Relaxed structures from a DFT study of the asymmetric 44.4° grain boundary (1 -11 5)/(-1 -1 1) (Σ21) in fluorite CoSi2

They can include metastable forms and reference structures, such as a clean host or a free molecule. Learned potentials proposed many of the starting structures, and made any amorphous part.

A form of the boundary (69 Co and 138 Si atoms), relaxed in r2SCAN:
207
Lattice="6.5102 0 0.0038 3.2551 13.1553 0.0064 -2.4542 3.2912 30.604" pbc="T T T"
Si 5.95 1.223 0.112
Si 4.862 3.645 0.351
Co 5.983 11.393 0.452
Si 3.79 6.032 0.569
Si 2.723 8.444 0.776
Co 7.042 3.104 0.869
Si 8.15 10.845 0.999
Si 3.793 0.142 1.192
Co 4.898 7.904 1.311
Si 2.708 2.577 1.409
Si 1.622 4.977 1.651
Co 9.223 12.754 1.731
Si 7.061 7.354 1.874
Si 5.989 9.771 2.06
Co 3.779 4.443 2.26
Si 4.888 12.238 2.29
Si 0.53 1.497 2.512
Si 5.961 3.901 2.724
Co 8.16 9.213 2.663
Si 4.9 6.324 2.989
Co 2.72 0.988 3.06
Si 3.826 8.698 3.188
Si 2.743 11.128 3.349
Co 7.07 5.755 3.538
Si 4.88 0.404 3.568
Si 3.767 2.855 3.905
Co 4.914 10.603 3.921
Si 2.72 5.218 4.14
Si 1.606 7.636 4.343
Co 5.925 2.319 4.401
Si 7.03 10.022 4.436
Si 6.008 12.504 4.653
Si 1.667 1.785 4.908
Co 3.829 7.1 4.902
Si 0.594 4.134 5.101
Co 8.202 11.926 5.226
Si 6.03 6.45 5.442
Si 4.831 9.084 5.632
Si 3.861 11.406 5.74
Si -0.381 0.674 5.794
Co 2.673 3.624 6.02
Si 4.944 3.054 6.345
Co 6.859 8.376 6.318
Si 3.955 5.431 6.475
Co 4.976 13.322 6.526
Si 2.691 8.044 6.629
Si 8.056 10.198 6.639
Si 6.963 12.416 7.049
Co 6.371 4.692 7.203
Si 2.779 1.885 7.437
Co 3.631 9.995 7.565
Co 2.728 12.602 7.614
Si 0.869 6.759 7.819
Si 1.97 4.433 8.13
Co 6.258 10.364 8.071
Co 3.132 6.55 8.213
Si 5.155 8.357 8.242
Si 5.161 1.448 8.273
Si 4.872 12.136 8.441
Si 5.173 5.803 8.651
Si 1.885 10.919 8.803
Si 6.347 3.639 9.603
Si 3.06 1.635 9.862
Si 3.139 9.193 9.978
Si 3.052 12.926 9.972
Si 3.161 5.426 10.144
Si 6.436 7.26 10.149
Si 6.389 11.059 10.195
Co 1.977 3.56 10.423
Co 5.285 1.738 10.485
Co 5.324 9.14 10.572
Co 5.251 12.924 10.63
Co 2.084 7.317 10.657
Co 5.319 5.358 10.802
Co 2.02 11.108 10.937
Si 0.922 1.691 11.375
Si 4.158 3.498 11.423
Si 0.978 5.385 11.479
Si 4.23 7.306 11.52
Si 7.491 9.159 11.527
Si 4.214 11.019 11.526
Si 7.428 13.027 11.479
Si 5.303 1.675 12.911
Si 2.021 3.513 12.886
Si 2.043 7.286 12.993
Si 5.302 9.17 12.984
Si 5.289 12.934 12.976
Si 5.289 5.386 13.061
Si 2.048 11.051 13.161
Co 0.95 1.661 13.698
Co 4.164 3.497 13.728
Co 0.968 5.381 13.746
Co 4.213 7.295 13.76
Co 0.943 9.147 13.79
Co 4.239 11.042 13.797
Co 7.471 12.975 13.77
Si -0.154 3.507 14.518
Si 3.124 5.401 14.517
Si 6.384 7.264 14.53
Si 3.096 1.649 14.572
Si 3.126 9.159 14.554
Si 6.394 11.069 14.559
Si 3.142 12.949 14.554
Si 0.935 5.388 16.045
Si 4.233 14.808 16.032
Si 4.187 3.508 16.05
Si 4.203 7.298 16.05
Si 0.945 9.193 16.074
Si 4.205 11.056 16.087
Si 7.483 12.95 16.086
Co -0.142 3.482 16.835
Co 3.09 5.415 16.807
Co 6.386 7.31 16.814
Co 3.116 9.162 16.845
Co 6.36 11.076 16.859
Co 3.165 12.96 16.876
Co 6.379 14.796 16.906
Si 5.281 5.406 17.443
Si 2.04 11.071 17.543
Si 2.04 3.523 17.628
Si 2.027 7.287 17.62
Si 5.286 9.171 17.611
Si 5.308 12.944 17.719
Si 2.025 14.782 17.693
Si -0.099 3.429 19.126
Si 3.115 5.438 19.079
Si -0.163 7.298 19.078
Si 3.099 9.151 19.084
Si 6.351 11.072 19.125
Si 3.171 12.959 19.181
Si 6.407 14.766 19.229
Co 5.308 5.349 19.667
Co 2.009 11.099 19.803
Co 5.245 9.14 19.947
Co 2.078 3.533 19.974
Co 2.005 7.317 20.032
Co 2.044 14.719 20.119
Co 5.351 12.897 20.181
Si 0.94 5.398 20.409
Si 0.893 9.197 20.456
Si 4.168 11.031 20.461
Si 4.277 3.531 20.632
Si 4.19 7.264 20.626
Si 4.268 14.822 20.742
Si 0.982 12.818 21.001
Si 5.444 5.538 21.801
Si 2.156 10.654 21.953
Si 2.457 4.321 22.163
Si 2.168 15.008 22.331
Si 2.174 8.1 22.362
Co 4.197 9.907 22.392
Co 1.071 6.093 22.533
Si 5.359 12.024 22.475
Si 6.46 9.698 22.785
Co 4.601 3.855 22.991
Co 3.698 6.462 23.04
Si 4.55 14.572 23.167
Co 0.958 11.765 23.401
Si 0.366 4.041 23.555
Si -0.728 6.259 23.965
Si 4.637 8.412 23.975
Co 2.353 3.135 24.078
Si 3.374 11.026 24.129
Co 0.47 8.081 24.286
Si 2.384 13.403 24.259
Co 4.656 12.832 24.585
Si 7.71 15.783 24.811
Si 3.467 5.051 24.864
Si 2.498 7.373 24.973
Si 1.299 10.007 25.162
Co -0.873 4.531 25.378
Si 6.735 12.323 25.503
Co 3.5 9.357 25.702
Si 5.662 14.672 25.696
Si 1.321 3.953 25.952
Si 0.299 6.435 26.169
Co 1.404 14.138 26.203
Si 5.723 8.821 26.262
Si 4.608 11.239 26.464
Co 2.414 5.854 26.684
Si 3.562 13.602 26.699
Si 2.449 16.053 27.036
Co 0.259 10.702 27.066
Si 4.586 5.329 27.255
Si 3.503 7.759 27.416
Co 4.609 15.469 27.544
Si 2.429 10.133 27.616
Co -0.831 7.243 27.941
Si 1.367 12.556 27.88
Si 6.799 14.96 28.092
Si 2.441 4.219 28.315
Co 3.55 12.014 28.344
Si 1.34 6.686 28.545
Si 0.268 9.103 28.73
Co -1.894 3.703 28.873
Si 5.706 11.48 28.954
Si 4.621 13.88 29.195
Co 2.431 8.553 29.293
Si 3.535 16.315 29.412
Si -0.821 5.612 29.606
Co 0.287 13.353 29.735
Si 4.605 8.013 29.828
Si 3.539 10.425 30.036
Co 1.346 5.064 30.153
Si 2.467 12.811 30.254
Si 1.378 15.234 30.492
Co -0.827 9.869 30.604

A form of the boundary (70 Co and 140 Si atoms), relaxed in r2SCAN:
210
Lattice="6.5102 0 0.0078 3.2551 13.1553 0.0006 1.4328 -4.9373 30.9385" pbc="T T T"
Co 0 0 0
Si 7.592 7.8 0.118
Si 6.511 10.227 0.305
Co 4.353 4.806 0.427
Si 5.43 12.634 0.521
Si 1.082 1.874 0.814
Co 8.687 9.7 0.872
Si 6.519 4.259 1.013
Si 5.449 6.691 1.168
Co 3.252 1.333 1.359
Si 4.337 9.142 1.423
Co 7.607 6.149 1.745
Si 3.234 11.587 1.667
Si 5.437 0.824 1.87
Si 4.367 3.21 2.098
Co 5.431 11.06 2.177
Si 3.266 5.604 2.271
Si 8.704 8.036 2.474
Co 6.527 2.671 2.727
Si 7.59 10.51 2.701
Si 3.23 -0.221 3.042
Co 4.382 7.459 3.043
Si 2.191 2.131 3.249
Si 7.616 4.56 3.409
Si 6.54 6.913 3.604
Co 8.648 12.447 3.589
Si 5.455 9.374 3.699
Co 3.293 4.017 3.944
Si 4.348 11.892 4
Co 7.603 8.812 4.336
Si 6.492 1.133 4.428
Si 5.445 3.463 4.59
Si 4.401 5.896 4.701
Si 3.267 8.227 4.824
Si 8.783 10.71 4.899
Co 2.167 0.587 5.036
Co 6.574 5.314 5.403
Si 4.386 0.087 5.508
Co 4.337 10.159 5.511
Si 3.317 2.507 5.708
Si 2.301 4.927 5.713
Si 7.6 7.222 6.002
Si 6.365 9.521 6.064
Si 5.374 11.948 6.374
Co 5.412 2.002 6.511
Co 8.555 9.27 6.65
Co 3.219 6.758 6.685
Si 0.988 1.137 6.88
Si 7.205 3.649 6.991
Si 5.352 6.252 7
Si 7.719 11.393 7.165
Si 4.232 8.838 7.26
Co 3.192 3.94 7.638
Si 5.541 0.472 8.424
Si 5.533 4.027 8.599
Si 2.291 5.973 8.643
Si 2.282 2.193 8.686
Si 5.641 11.611 8.721
Si 5.752 7.865 8.816
Si 8.937 9.786 8.806
Co 4.518 5.944 9.1
Co 1.196 0.34 9.164
Co 4.611 -1.441 9.337
Co 4.433 2.258 9.263
Co 7.728 4.102 9.275
Co 7.866 7.876 9.353
Co 4.621 9.693 9.393
Si 6.755 -1.534 10.13
Si 3.41 0.359 10.083
Si 6.623 2.203 10.113
Si 3.379 4.127 10.137
Si 6.703 5.952 10.114
Si 3.498 7.822 10.173
Si 6.784 9.788 10.166
Si 1.256 0.35 11.581
Si 4.502 2.218 11.595
Si 7.757 4.086 11.619
Si 4.527 5.964 11.593
Si 4.55 -1.508 11.659
Si 7.813 7.857 11.656
Si 4.557 9.731 11.691
Co 6.721 -1.53 12.396
Co 3.414 0.354 12.369
Co 6.672 2.212 12.376
Co 3.436 4.106 12.375
Co 6.681 5.98 12.367
Co 3.471 7.825 12.42
Co 6.742 9.742 12.416
Si 2.372 -1.536 13.172
Si 5.597 0.34 13.159
Si 2.339 2.23 13.16
Si 5.602 4.092 13.171
Si 8.855 5.969 13.182
Si 5.64 7.865 13.191
Si 8.906 9.729 13.183
Si 6.699 -1.527 14.701
Si 3.434 0.351 14.685
Si 6.699 2.226 14.692
Si 3.449 4.109 14.696
Si 6.704 5.984 14.696
Si 3.457 7.856 14.72
Si 6.709 9.746 14.716
Co 2.354 -1.532 15.462
Co 5.601 0.345 15.453
Co 2.367 2.233 15.457
Co 5.618 4.105 15.468
Co 8.868 5.977 15.478
Co 5.634 7.865 15.483
Co 8.881 9.742 15.473
Si 4.526 -1.536 16.219
Si 7.778 0.354 16.216
Si 4.531 2.226 16.239
Si 7.786 4.101 16.24
Si 4.536 5.984 16.244
Si 4.536 9.737 16.234
Si 7.801 7.859 16.251
Si 5.595 0.346 17.744
Si 2.329 -1.519 17.753
Si 2.38 2.241 17.754
Si 5.633 4.118 17.765
Si 8.896 5.98 17.776
Si 5.638 7.871 17.776
Si 8.863 9.746 17.764
Co 4.493 -1.532 18.519
Co 7.764 0.385 18.515
Co 4.514 9.74 18.54
Co 4.554 2.231 18.568
Co 7.799 4.104 18.561
Co 4.563 5.998 18.56
Co 7.821 7.856 18.566
Si 6.678 -1.52 19.245
Si 3.422 0.353 19.28
Si 6.708 2.246 19.343
Si 3.478 4.124 19.316
Si 6.733 5.992 19.341
Si 6.685 9.719 19.277
Si 9.979 7.861 19.355
Si 4.451 -1.577 20.77
Si 7.737 0.388 20.762
Si 4.532 2.258 20.821
Si 7.856 4.084 20.798
Si 4.612 6.007 20.823
Si 4.48 9.744 20.805
Si 7.825 7.851 20.852
Co 6.614 -1.483 21.542
Co 3.369 0.334 21.583
Co 6.624 9.651 21.599
Co 3.507 4.108 21.661
Co 6.802 5.952 21.673
Co 6.717 2.266 21.835
Co 10.039 7.871 21.771
Si 2.298 -1.576 22.13
Si 5.483 0.345 22.119
Si 5.594 -3.401 22.214
Si 8.953 6.018 22.249
Si 8.944 2.237 22.292
Si 5.702 4.184 22.337
Si 5.694 7.738 22.512
Co 8.043 4.271 23.298
Si 7.004 -0.628 23.675
Si 3.516 -3.183 23.771
Si 5.883 1.959 23.936
Si 4.03 4.561 23.944
Si 10.247 7.073 24.056
Co 2.68 -1.059 24.286
Co 8.016 1.452 24.25
Co 5.823 6.208 24.424
Si 5.861 -3.738 24.561
Si 4.87 -1.31 24.871
Si 3.635 0.989 24.933
Si 8.934 3.283 25.223
Si 7.918 5.703 25.228
Co 6.898 -1.949 25.425
Si 6.849 8.123 25.427
Co 4.661 2.896 25.532
Co 9.068 7.623 25.9
Si 2.452 -2.5 26.036
Si 7.968 -0.017 26.111
Si 6.834 2.314 26.235
Si 5.79 4.747 26.346
Si 4.743 7.077 26.508
Co 3.632 -0.602 26.6
Si 6.887 -3.682 26.936
Co 7.942 4.193 26.992
Si 5.78 -1.163 27.236
Co 2.587 -4.237 27.346
Si 4.695 1.297 27.332
Si 3.619 3.65 27.526
Si 9.044 6.079 27.686
Co 6.853 0.752 27.893
Si 8.005 8.432 27.893
Si 3.645 -2.3 28.235
Co 4.708 5.539 28.209
Si 2.531 0.174 28.462
Si 7.969 2.606 28.664
Co 5.804 -2.85 28.758
Si 6.868 5 28.837
Si 5.798 7.386 29.065
Co 3.628 2.062 29.19
Si 8.001 -3.377 29.268
Si 6.898 -0.932 29.513
Co 7.983 6.878 29.576
Si 5.786 1.519 29.768
Si 4.716 3.951 29.923
Co 2.548 -1.49 30.064
Si 10.153 6.336 30.122
Si 5.805 -4.423 30.414
Co 6.882 3.404 30.508
Si 4.724 -2.017 30.63
Si 3.643 0.41 30.818

A form of the boundary (69 Co and 138 Si atoms), relaxed in r2SCAN:
207
Lattice="6.5102 0 -0.0009 3.2551 13.1553 0.0069 -2.1139 4.0275 30.5298" pbc="T T T"
Si 4.347 7.806 0.065
Co 2.171 2.377 0.256
Si 3.256 10.24 0.298
Co 6.517 7.264 0.628
Si 8.676 12.629 0.588
Si 4.343 1.848 0.801
Si 3.255 4.269 1.011
Co 4.353 12.108 1.088
Si 2.16 6.696 1.205
Si 7.587 9.161 1.39
Co 5.428 3.719 1.576
Si 6.524 11.579 1.624
Si 2.172 0.806 1.934
Co 3.251 8.611 1.91
Si 1.085 3.178 2.111
Si 6.54 5.621 2.249
Si 5.43 8.103 2.456
Co 7.603 13.428 2.497
Si 4.343 10.484 2.714
Co 2.17 5.054 2.893
Si 3.285 12.894 2.972
Si 5.42 2.157 3.262
Co 6.516 9.992 3.275
Si 4.332 4.501 3.438
Si 3.225 6.982 3.5
Co 1.103 1.615 3.842
Si 2.178 9.419 3.756
Co 5.398 6.421 4.034
Si 7.585 11.829 4.127
Si 3.288 1.056 4.376
Si 2.167 3.517 4.56
Co 3.289 11.27 4.604
Si 1.03 5.892 4.694
Si 6.514 8.323 4.793
Co 4.318 2.944 5.237
Si 5.488 10.751 5.195
Co 2.141 7.785 5.384
Si 4.424 13.093 5.398
Si 6.549 2.58 5.58
Si 4.33 7.362 5.712
Si 5.362 4.948 5.84
Si 3.294 9.63 6.167
Co 6.575 12.677 6.219
Co 0.976 4.414 6.542
Si 8.759 11.901 6.453
Si 5.045 1.149 6.711
Co 5.433 9.048 6.705
Si 2.997 3.466 6.937
Si 2.507 6.194 6.98
Si 7.613 8.672 7.148
Co 4.889 6.458 7.656
Si 6.646 10.843 7.684
Si 0.544 2.949 8.368
Si 3.929 8.598 8.444
Co 2.389 10.366 8.36
Si 3.638 12.4 8.38
Si 7.191 6.558 8.525
Si 6.862 14.185 8.497
Si 3.895 4.798 8.753
Co 6.148 8.548 9
Co 5.768 12.346 9.022
Co 9.102 14.278 9.032
Co 2.725 2.956 9.135
Co 6.078 4.816 9.23
Co 2.882 6.743 9.247
Si 4.858 10.436 9.797
Si 8.02 12.286 9.767
Si 1.726 8.604 9.911
Si 4.761 14.275 9.864
Si 4.928 2.949 9.996
Si 5.029 6.747 10.039
Si 1.704 4.829 10.062
Si 5.917 12.357 11.338
Si 6.048 8.615 11.382
Si 2.69 10.482 11.369
Si 2.675 14.222 11.387
Si 2.727 2.948 11.484
Si 6.037 4.812 11.527
Si 2.78 6.702 11.535
Co 4.841 10.459 12.06
Co 8.097 12.315 12.056
Co 4.849 14.223 12.146
Co 1.684 8.626 12.179
Co 4.905 2.944 12.254
Co 1.694 4.832 12.31
Co 4.982 6.736 12.252
Si 7.015 10.472 12.915
Si 3.767 12.343 12.9
Si 7.037 14.197 12.915
Si 0.568 2.949 13.014
Si 3.871 4.849 13.041
Si 0.624 6.736 13.025
Si 3.839 8.585 12.984
Si 4.875 10.473 14.414
Si 1.611 12.347 14.404
Si 4.925 2.979 14.549
Si 1.661 8.599 14.493
Si 4.884 14.241 14.472
Si 1.69 4.844 14.588
Si 4.948 6.722 14.557
Co 7.033 10.468 15.198
Co 3.78 12.344 15.182
Co 7.066 14.234 15.206
Co 0.581 2.966 15.321
Co 3.867 4.856 15.345
Co 0.614 6.732 15.329
Co 3.824 8.6 15.264
Si 5.957 12.356 15.94
Si 5.986 8.601 16.034
Si 2.699 10.478 15.971
Si 2.722 14.22 15.978
Si 2.764 2.959 16.055
Si 6.036 4.853 16.123
Si 2.773 6.727 16.113
Si 3.808 8.615 17.544
Si 7.023 10.464 17.502
Si 3.776 12.351 17.487
Si 7.079 14.251 17.513
Si 0.61 3.002 17.612
Si 3.88 4.857 17.627
Si 0.632 6.728 17.613
Co 5.953 12.367 18.217
Co 5.964 8.574 18.348
Co 2.665 10.464 18.275
Co 2.742 14.256 18.273
Co 2.798 2.977 18.381
Co -0.45 4.885 18.471
Co 2.806 6.741 18.468
Si 4.867 10.498 18.993
Si 1.61 12.388 19
Si 4.92 14.252 19.043
Si 4.972 2.978 19.14
Si 1.599 8.585 19.145
Si 1.73 4.843 19.19
Si 4.957 6.718 19.158
Si 2.619 10.453 20.488
Si 5.943 12.371 20.465
Si 2.719 14.25 20.531
Si 5.921 8.596 20.616
Si 2.886 2.925 20.663
Si 2.789 6.764 20.73
Si -0.373 4.913 20.76
Co 4.765 10.457 21.28
Co 1.569 12.384 21.297
Co 4.922 14.243 21.392
Co -1.455 2.922 21.495
Co 1.879 4.854 21.505
Co 1.499 8.652 21.527
Si 3.752 12.402 21.775
Si 0.785 3.015 22.031
Si 0.456 10.642 22.003
Si 4.009 4.799 22.147
Si 3.718 8.602 22.083
Co 5.258 6.834 22.167
Si 7.103 14.251 22.16
Si 1.001 6.357 22.844
Co 2.758 10.742 22.871
Si 0.034 8.528 23.379
Si 5.14 11.005 23.547
Si 4.65 13.734 23.59
Co 2.215 8.152 23.822
Si 2.603 16.051 23.816
Co 6.671 12.786 23.985
Si -1.112 5.299 24.074
Co 1.072 4.523 24.308
Si 4.353 7.57 24.361
Si 2.285 12.252 24.688
Si 3.317 9.838 24.815
Si 1.099 14.62 24.947
Si 3.223 4.107 25.13
Co 5.506 9.415 25.143
Si 2.159 6.449 25.332
Co 3.329 14.256 25.29
Si 1.133 8.876 25.735
Si 6.618 11.308 25.833
Co 4.359 5.929 25.923
Si 5.481 13.683 25.967
Si 4.359 16.144 26.151
Si 0.062 5.371 26.4
Co 2.249 10.779 26.493
Co 6.544 15.585 26.686
Si 5.469 7.781 26.771
Si 4.423 10.218 27.027
Si 3.315 12.699 27.089
Co 1.131 7.207 27.253
Si 2.227 15.043 27.266
Si 4.362 4.306 27.555
Co 5.477 12.146 27.634
Si 3.305 6.716 27.813
Co 0.044 3.772 28.03
Si 2.217 9.096 28.071
Si 1.107 11.579 28.278
Si 6.562 14.021 28.416
Co 4.396 8.589 28.617
Si 5.475 16.394 28.593
Si 1.123 5.621 28.903
Co 2.219 13.481 28.951
Si 0.06 8.039 29.137
Si 5.487 10.504 29.322
Co 3.294 5.092 29.44
Si 4.392 12.93 29.516
Si 3.305 15.352 29.726
Si -1.029 4.571 29.939
Co 1.13 9.936 29.9
Si 4.391 6.96 30.23
Co 5.476 14.823 30.272
Si 3.3 9.394 30.462

A form of the boundary (71 Co and 142 Si atoms), relaxed in r2SCAN:
213
Lattice="6.5102 0 0.0062 3.2551 13.1553 0.0082 3.0867 4.6215 31.4107" pbc="T T T"
Si 7.595 7.777 0.119
Co 5.43 2.427 0.204
Si 6.508 10.198 0.342
Si 5.43 12.623 0.523
Co 3.273 7.256 0.641
Si 1.092 1.883 0.749
Si 6.507 4.301 1.006
Co 7.588 12.071 1.13
Si 5.43 6.706 1.229
Co 2.178 3.769 1.521
Si 4.338 9.131 1.453
Si 3.245 11.522 1.659
Si 5.423 0.814 1.857
Co 6.512 8.588 1.987
Si 4.351 3.245 2.071
Si 3.278 5.641 2.28
Co 4.35 13.412 2.379
Si 2.181 8.067 2.484
Si 7.589 10.464 2.785
Co 5.439 5.109 2.902
Si 6.505 12.868 2.979
Si 2.155 2.154 3.152
Si 7.623 4.589 3.382
Co 3.254 9.916 3.351
Si 6.535 6.997 3.647
Co 4.318 1.645 3.716
Si 5.435 9.355 3.857
Si 4.336 11.819 4.012
Co 2.228 6.486 4.128
Si 6.497 1.095 4.201
Si 5.383 3.508 4.552
Si 4.38 5.912 4.746
Co 6.494 11.201 4.707
Co 1.065 2.954 5.011
Si 3.268 8.343 4.985
Si 8.658 10.696 5.196
Si 7.551 13.183 5.295
Si 3.259 2.442 5.599
Co 5.48 7.792 5.6
Si 2.266 4.797 5.67
Co 9.72 12.661 5.839
Si 7.711 7.303 5.996
Si 5.368 12.18 6.331
Co 4.362 4.339 6.546
Si 6.479 9.685 6.499
Si 1.037 1.383 6.655
Si 6.581 3.702 6.898
Si 5.818 6.064 7.024
Co 8.645 9.174 7.078
Co 6.423 13.95 7.162
Si 4.241 8.384 7.274
Co 7.943 5.581 7.51
Si 3.379 11.125 7.456
Si 8.602 13.572 7.551
Si 4.335 2.661 8.126
Si 7.942 7.719 8.704
Co 6.475 2.077 8.848
Si 4.985 9.941 8.938
Si 5.002 13.598 8.929
Si 7.752 3.985 9.05
Si 4.545 6.046 8.96
Si 8.234 11.682 9.082
Co 3.639 8.071 9.405
Co 7.15 9.786 9.391
Co 3.423 4.206 9.489
Co 7.268 13.712 9.494
Co 6.739 6.028 9.575
Co 3.926 11.737 9.716
Si 2.624 2.272 10.341
Si 5.649 4.067 10.254
Si 2.465 6.14 10.304
Si 5.862 7.975 10.314
Si 6.086 11.74 10.368
Si 9.247 9.872 10.465
Si 9.318 13.577 10.459
Si 3.64 4.198 11.826
Si 6.892 6.062 11.849
Si 3.692 7.959 11.832
Si 7.024 9.804 11.827
Si 6.955 2.305 11.947
Si 7.077 13.606 11.878
Si 3.792 11.697 11.993
Co 5.826 4.141 12.531
Co 2.606 2.299 12.575
Co 2.582 6.086 12.563
Co 5.858 7.969 12.584
Co 5.998 11.712 12.624
Co 9.164 9.824 12.695
Co 9.216 13.594 12.704
Si 4.769 6.057 13.34
Si 4.772 2.296 13.426
Si 8.018 4.202 13.373
Si 8.028 7.952 13.393
Si 4.846 9.848 13.425
Si 8.124 11.718 13.479
Si 4.876 13.561 13.467
Si 2.638 2.315 14.919
Si 5.867 4.192 14.872
Si 2.609 6.077 14.889
Si 5.882 7.96 14.907
Si 9.166 9.838 14.984
Si 5.944 11.717 14.961
Si 9.185 13.587 14.999
Co 4.786 6.069 15.629
Co 4.814 2.317 15.703
Co 8.031 4.201 15.654
Co 8.04 7.944 15.688
Co 4.842 9.845 15.718
Co 8.097 11.72 15.777
Co 4.851 13.588 15.752
Si 3.697 4.202 16.407
Si 6.938 6.072 16.445
Si 3.716 7.951 16.422
Si 7 9.829 16.499
Si 10.273 11.712 16.517
Si 7.015 13.597 16.534
Si 10.244 15.474 16.487
Si 8.006 4.228 17.939
Si 4.758 6.071 17.927
Si 8.036 7.941 17.981
Si 4.854 9.837 18.013
Si 4.864 13.587 18.033
Si 8.11 15.493 17.98
Si 8.113 11.732 18.065
Co 3.666 4.195 18.702
Co 3.718 7.965 18.711
Co 6.884 6.077 18.782
Co 7.024 9.82 18.822
Co 10.3 11.703 18.843
Co 10.276 15.49 18.831
Co 7.056 13.648 18.875
Si 9.09 6.092 19.413
Si 5.805 4.183 19.528
Si 5.927 15.484 19.459
Si 5.858 7.985 19.579
Si 9.19 9.83 19.574
Si 5.99 11.727 19.557
Si 9.242 13.591 19.58
Si 3.564 4.212 20.947
Si 3.635 7.917 20.941
Si 6.796 6.049 21.038
Si 7.02 9.814 21.092
Si 10.417 11.649 21.102
Si 10.258 15.517 21.065
Si 7.233 13.722 21.152
Co 8.956 6.052 21.69
Co 6.143 11.761 21.831
Co 5.614 4.077 21.912
Co 9.46 13.583 21.917
Co 5.732 8.003 22.015
Co 9.243 9.718 22
Si 4.648 6.107 22.324
Si 8.337 11.743 22.446
Si 5.131 13.804 22.356
Si 7.88 4.191 22.477
Si 7.897 7.848 22.468
Co 6.407 15.712 22.558
Si 4.94 10.07 22.702
Si 8.548 15.128 23.28
Si 4.28 4.217 23.855
Si 9.503 6.664 23.95
Co 4.939 12.208 23.896
Si 8.641 9.405 24.132
Co 6.459 3.839 24.244
Co 4.237 8.615 24.328
Si 7.064 11.725 24.382
Si 6.301 14.087 24.508
Si 11.845 16.406 24.751
Si 6.404 8.104 24.907
Co 8.52 13.45 24.86
Si 7.514 5.609 25.075
Si 5.171 10.486 25.41
Co 3.162 5.128 25.567
Si 10.616 12.992 25.736
Co 7.402 9.997 25.806
Si 9.623 15.347 25.807
Si 5.331 4.606 26.11
Si 4.224 7.093 26.21
Si 9.614 9.446 26.421
Co 5.307 14.835 26.389
Co 6.388 6.588 26.699
Si 8.503 11.876 26.66
Si 7.499 14.281 26.854
Si 6.385 16.694 27.205
Co 10.655 11.303 27.278
Si 8.546 5.97 27.394
Si 7.447 8.434 27.549
Co 8.564 16.144 27.689
Si 6.347 10.792 27.759
Si 5.259 13.2 28.024
Co 9.628 7.873 28.055
Si 10.727 15.635 28.254
Si 6.377 4.921 28.427
Co 7.443 12.68 28.503
Si 5.294 7.325 28.621
Si 10.701 9.722 28.921
Co 8.532 4.377 29.027
Si 9.605 12.148 29.126
Si 8.531 14.544 29.335
Co 6.37 9.201 29.419
Si 7.46 16.975 29.549
Si 9.637 6.267 29.747
Co 10.704 14.02 29.885
Si 8.545 8.658 29.952
Si 7.452 11.083 30.177
Co 5.294 5.718 30.276
Si 6.375 13.488 30.4
Si 11.79 15.906 30.657
Co 9.609 10.533 30.765
Si 7.452 5.166 30.883
Si 6.374 7.591 31.064
Co 7.453 15.362 31.202
Si 5.287 10.012 31.287
